Relaxed structures from a DFT study of gaseous HfMe; name: methylhafnium

They can include metastable forms and fragments. An ion may have rearranged or come apart. Learned potentials proposed many of the starting structures.

The neutral form of HfMe (1 C, 3 H and 1 Hf atoms, doublet), relaxed in ωB97X-D3(BJ):
5
pbc="F F F"
Hf -0.409 -1.741 0.815
C 0.039 0.179 -0.086
H 0.056 0.106 -1.182
H 1.025 0.526 0.254
H -0.71 0.932 0.198

The cation of HfMe (1 C, 3 H and 1 Hf atoms, charge +1, singlet), relaxed in ωB97X-D3(BJ):
5
pbc="F F F"
Hf 0.093 0.625 -1.786
C -0.009 -0.061 0.182
H 0.973 -0.441 0.498
H -0.313 0.752 0.856
H -0.745 -0.875 0.249

The anion of HfMe (1 C, 3 H and 1 Hf atoms, charge -1, triplet), relaxed in ωB97X-D3(BJ):
5
pbc="F F F"
Hf -0.4 -1.818 0.832
C 0.04 0.188 -0.087
H 0.071 0.127 -1.188
H 1.017 0.572 0.255
H -0.728 0.931 0.188
